Relaxed structures: Ibam Na3AgO2(112) on P63mc ZnO(10-10)

1 cell of Na3AgO2(112) on 4 of ZnO(10-10), with [11-1] along [1-210]; the film is strained by +2.6% and −3.6% in the plane and +0.8% along its normal. The learned potential PET-MAD placed the film on the substrate, for up to three pairs of terminations. DFT then relaxed up to 6 Å on each side of the interface, with the rest of the substrate held and the rest of the film rigid, and the same atoms of each slab alone.

The interface (18 Ag, 54 Na, 100 O and 64 Zn atoms), relaxed in r2SCAN+rVV10:
236
Lattice="6.4641 0 0 0 10.4037 0 0 0 60.48" pbc="T T F"
O 1.613 3.217 7.87
O 4.845 3.217 7.87
O 1.613 8.418 7.87
O 4.845 8.418 7.87
Zn 1.609 5.027 8.193
Zn 4.841 5.027 8.193
Zn 1.609 10.229 8.193
Zn 4.841 10.229 8.193
Zn 3.229 2.608 8.671
Zn 6.461 2.608 8.671
Zn 3.229 7.809 8.671
Zn 6.461 7.809 8.671
O 3.225 0.644 8.798
O 6.457 0.644 8.798
O 3.225 5.846 8.798
O 6.457 5.846 8.798
O 3.231 3.235 10.628
O 6.463 3.235 10.628
O 3.231 8.436 10.628
O 6.463 8.436 10.628
Zn 3.231 5.194 10.7
Zn 6.463 5.194 10.7
Zn 3.231 10.396 10.7
Zn 6.463 10.396 10.7
Zn 1.615 2.624 11.545
Zn 4.847 2.624 11.545
Zn 1.615 7.826 11.545
Zn 4.847 7.826 11.545
O 1.615 0.644 11.577
O 4.847 0.644 11.577
O 1.615 5.846 11.577
O 4.847 5.846 11.577
Zn 1.616 0.002 13.431
Zn 4.848 0.002 13.431
O 1.616 3.228 13.431
O 4.848 3.228 13.431
Zn 1.616 5.204 13.431
Zn 4.848 5.204 13.431
O 1.616 8.43 13.431
O 4.848 8.43 13.431
O 0 0.627 14.364
O 3.232 0.627 14.364
Zn 0 2.603 14.364
Zn 3.232 2.603 14.364
O 0 5.829 14.364
O 3.232 5.829 14.364
Zn 0 7.805 14.364
Zn 3.232 7.805 14.364
Zn 0 0.002 16.23
Zn 3.232 0.002 16.23
O 0 3.228 16.23
O 3.232 3.228 16.23
Zn 0 5.204 16.23
Zn 3.232 5.204 16.23
O 0 8.43 16.23
O 3.232 8.43 16.23
O 1.616 0.627 17.163
O 4.848 0.627 17.163
Zn 1.616 2.603 17.163
Zn 4.848 2.603 17.163
O 1.616 5.829 17.163
O 4.848 5.829 17.163
Zn 1.616 7.805 17.163
Zn 4.848 7.805 17.163
Zn 1.616 0.002 19.029
Zn 4.848 0.002 19.029
O 1.616 3.228 19.029
O 4.848 3.228 19.029
Zn 1.616 5.204 19.029
Zn 4.848 5.204 19.029
O 1.616 8.43 19.029
O 4.848 8.43 19.029
O 0 0.627 19.962
O 3.232 0.627 19.962
Zn 0 2.603 19.962
Zn 3.232 2.603 19.962
O 0 5.829 19.962
O 3.232 5.829 19.962
Zn 0 7.805 19.962
Zn 3.232 7.805 19.962
Zn 0 0.002 21.828
Zn 3.232 0.002 21.828
O 0 3.228 21.828
O 3.232 3.228 21.828
Zn 0 5.204 21.828
Zn 3.232 5.204 21.828
O 0 8.43 21.828
O 3.232 8.43 21.828
O 1.616 0.627 22.761
O 4.848 0.627 22.761
Zn 1.616 2.603 22.761
Zn 4.848 2.603 22.761
O 1.616 5.829 22.761
O 4.848 5.829 22.761
Zn 1.616 7.805 22.761
Zn 4.848 7.805 22.761
O 1.611 3.235 24.63
O 4.87 3.2 24.646
Zn 1.648 5.22 24.63
Zn 4.797 5.178 24.597
O 1.644 8.425 24.63
O 4.808 8.429 24.619
Zn 1.602 10.398 24.631
Zn 4.865 10.397 24.627
O 6.433 5.818 25.43
O 3.236 0.622 25.536
Zn 3.221 2.591 25.51
Zn 6.457 7.788 25.467
O 6.462 0.612 25.589
Zn 0.031 2.569 25.565
O 3.247 5.814 25.589
Zn 3.227 7.786 25.616
Zn 6.405 5.189 27.253
O 6.416 8.386 27.31
O 3.254 3.211 27.401
Zn 3.227 10.381 27.386
O 0.031 3.196 27.513
Zn 3.195 5.201 27.525
O 3.258 8.394 27.531
Zn 0.014 10.326 27.505
Zn 4.841 2.355 28.012
O 1.512 5.812 28.14
Zn 4.912 7.605 28.201
O 1.633 0.591 28.326
Zn 1.698 2.487 28.332
O 4.842 0.531 28.414
O 4.88 5.699 28.42
Zn 1.528 7.713 28.362
Na 0.226 4.929 29.912
Na 3.299 9.592 29.979
O 1.212 8.498 30.057
Na 0.977 0.257 30.639
Na 4.123 5.537 30.64
Ag 5.808 8.118 30.747
Ag 2.466 2.887 30.847
O 2.096 4.842 30.943
O 3.078 1.006 31.285
Na 5.167 2.002 31.382
Na 2.016 7.031 31.5
O 4.091 7.805 31.751
O 5.412 4.208 32.116
Na 4.269 10.03 32.609
Na 1.001 4.806 32.827
O 6.342 0.589 32.856
Na 2.076 1.194 33.335
Ag 3.701 3.814 33.255
Na 5.287 6.378 33.258
Ag 0.473 9.006 33.263
O 1.051 7.019 33.662
Na 6.29 2.721 33.918
Na 3.148 7.978 33.954
O 1.991 3.385 34.381
O 3.404 10.184 34.754
Na 5.525 0.452 35.13
Na 2.259 5.645 35.142
O 4.321 6.613 35.462
Na 3.277 2.004 35.809
Ag 4.906 4.619 35.806
Na 0.075 7.23 35.8
Ag 1.675 9.817 35.806
O 5.493 2.624 36.147
Na 1.108 3.587 36.48
Na 4.302 8.78 36.459
O 6.416 9.442 36.867
O 1.376 5.827 37.258
Na 0.222 1.276 37.647
Na 3.492 6.497 37.664
O 2.3 2.244 37.979
Ag 2.885 0.25 38.322
Na 4.518 2.861 38.317
Ag 6.119 5.449 38.322
Na 1.256 8.039 38.326
O 3.472 8.659 38.663
Na 2.281 4.412 38.976
Na 5.551 9.622 38.996
O 4.395 5.074 39.384
O 5.82 1.458 39.774
Na 1.471 2.128 40.181
Na 4.665 7.311 40.163
O 0.279 8.279 40.495
Ag 4.098 1.08 40.839
Na 5.699 3.67 40.842
Ag 0.864 6.285 40.839
Na 2.497 8.896 40.834
O 1.452 4.29 41.18
Na 0.26 0.043 41.493
Na 3.53 5.253 41.513
O 2.374 0.705 41.901
O 3.799 7.493 42.291
Na 2.644 2.942 42.68
Na 5.915 8.163 42.698
O 4.723 3.91 43.012
Ag 5.307 1.916 43.356
Na 0.476 4.527 43.35
Ag 2.077 7.115 43.356
Na 3.678 9.705 43.359
O 5.895 10.325 43.697
Na 1.51 0.885 44.03
Na 4.703 6.078 44.009
O 0.353 6.74 44.417
O 1.778 3.124 44.808
Na 3.894 3.795 45.214
Na 0.624 8.977 45.197
O 2.702 9.945 45.529
Na 4.919 0.159 45.867
Ag 0.056 2.746 45.872
Na 1.657 5.337 45.876
Ag 3.286 7.951 45.872
O 3.874 5.956 46.213
Na 2.683 1.709 46.526
Na 5.953 6.92 46.546
O 4.792 2.373 46.941
O 6.245 9.187 47.302
Na 5.001 4.596 47.705
Na 1.875 9.837 47.7
O 0.632 5.559 48.013
Na 2.832 6.219 48.337
Ag 4.527 8.792 48.328
Na 6.079 0.945 48.411
Ag 1.235 3.576 48.383
O 1.823 1.581 48.803
Na 3.895 2.536 49.088
Na 0.667 7.839 49.162
O 2.78 8.41 49.301
O 4.039 4.803 49.882
Na 6.129 5.53 50.11
Na 3.018 0.091 50.233
O 5.071 1.215 50.572
Na 3.876 7.149 50.827
Na 0.708 2.057 50.891
Ag 2.296 4.524 50.913
Ag 5.663 9.653 50.998
O 6.039 7.635 51.174
Na 4.907 3.319 51.621
O 0.491 4.205 51.782
Na 0.41 6.265 52.65

The strained slab of Ibam Na3AgO2(112) alone (18 Ag, 54 Na and 36 O atoms), relaxed in r2SCAN+rVV10:
108
Lattice="6.4641 0 0 0 10.4037 0 0 0 38.4" pbc="T T F"
Na 1.275 6.275 7.371
O 1.205 8.351 8.22
Na 3.259 9.235 8.401
O 2.136 4.905 8.82
Ag 2.515 2.887 9.002
Ag 5.871 8.024 9.093
Na 0.992 0.094 9.15
Na 4.287 5.405 9.197
O 3.101 0.929 9.43
Na 5.151 2.061 9.795
Na 2.044 7.022 9.911
O 4.136 7.746 10.122
O 5.386 4.146 10.708
Na 1.048 4.69 10.827
Na 4.285 10.012 10.929
O 6.351 0.568 11.206
Na 2.094 1.213 11.613
Ag 0.48 8.979 11.642
Ag 3.645 3.759 11.697
Na 5.347 6.322 11.692
O 1.076 6.992 12.003
Na 6.287 2.73 12.33
Na 3.173 7.955 12.331
O 1.924 3.36 12.722
O 3.377 10.182 13.083
Na 5.507 0.445 13.486
Na 2.207 5.614 13.466
O 4.3 6.601 13.826
Na 3.256 1.992 14.173
Ag 4.885 4.607 14.17
Na 0.053 7.218 14.164
Ag 1.654 9.806 14.17
O 5.472 2.612 14.511
Na 1.087 3.575 14.844
Na 4.281 8.769 14.823
O 6.394 9.431 15.231
O 1.355 5.815 15.622
Na 0.201 1.264 16.011
Na 3.471 6.485 16.028
O 2.279 2.232 16.343
Ag 2.864 0.238 16.686
Na 4.497 2.849 16.681
Ag 6.097 5.437 16.686
Na 1.235 8.027 16.689
O 3.451 8.647 17.027
Na 2.26 4.4 17.34
Na 5.53 9.61 17.36
O 4.374 5.062 17.748
O 5.798 1.446 18.138
Na 1.45 2.117 18.545
Na 4.644 7.299 18.527
O 0.258 8.267 18.859
Ag 4.076 1.068 19.203
Na 5.678 3.659 19.206
Ag 0.843 6.273 19.203
Na 2.476 8.884 19.198
O 1.43 4.278 19.544
Na 0.239 0.031 19.857
Na 3.509 5.242 19.877
O 2.353 0.693 20.265
O 3.778 7.481 20.655
Na 2.623 2.93 21.044
Na 5.893 8.152 21.062
O 4.701 3.899 21.376
Ag 5.286 1.904 21.72
Na 0.455 4.516 21.714
Ag 2.056 7.103 21.72
Na 3.657 9.693 21.723
O 5.874 10.313 22.061
Na 1.488 0.873 22.394
Na 4.682 6.066 22.373
O 0.332 6.728 22.781
O 1.757 3.112 23.172
Na 3.873 3.783 23.578
Na 0.602 8.966 23.561
O 2.68 9.934 23.893
Na 4.898 0.147 24.231
Ag 0.035 2.734 24.236
Na 1.636 5.325 24.239
Ag 3.265 7.939 24.236
O 3.853 5.944 24.577
Na 2.661 1.697 24.89
Na 5.932 6.908 24.91
O 4.77 2.361 25.305
O 6.224 9.175 25.666
Na 4.98 4.585 26.068
Na 1.854 9.825 26.064
O 0.611 5.548 26.377
Ag 1.214 3.564 26.747
Na 2.81 6.207 26.701
Ag 4.505 8.78 26.692
Na 6.058 0.933 26.774
O 1.802 1.569 27.167
Na 3.874 2.524 27.452
Na 0.646 7.827 27.526
O 2.758 8.398 27.665
O 4.018 4.791 28.245
Na 6.107 5.518 28.474
Na 2.997 0.079 28.597
O 5.05 1.203 28.936
Na 3.855 7.137 29.191
Na 0.687 2.045 29.255
Ag 2.274 4.513 29.277
Ag 5.642 9.641 29.362
O 6.018 7.623 29.538
Na 4.886 3.307 29.985
O 0.47 4.193 30.146
Na 0.389 6.253 31.014
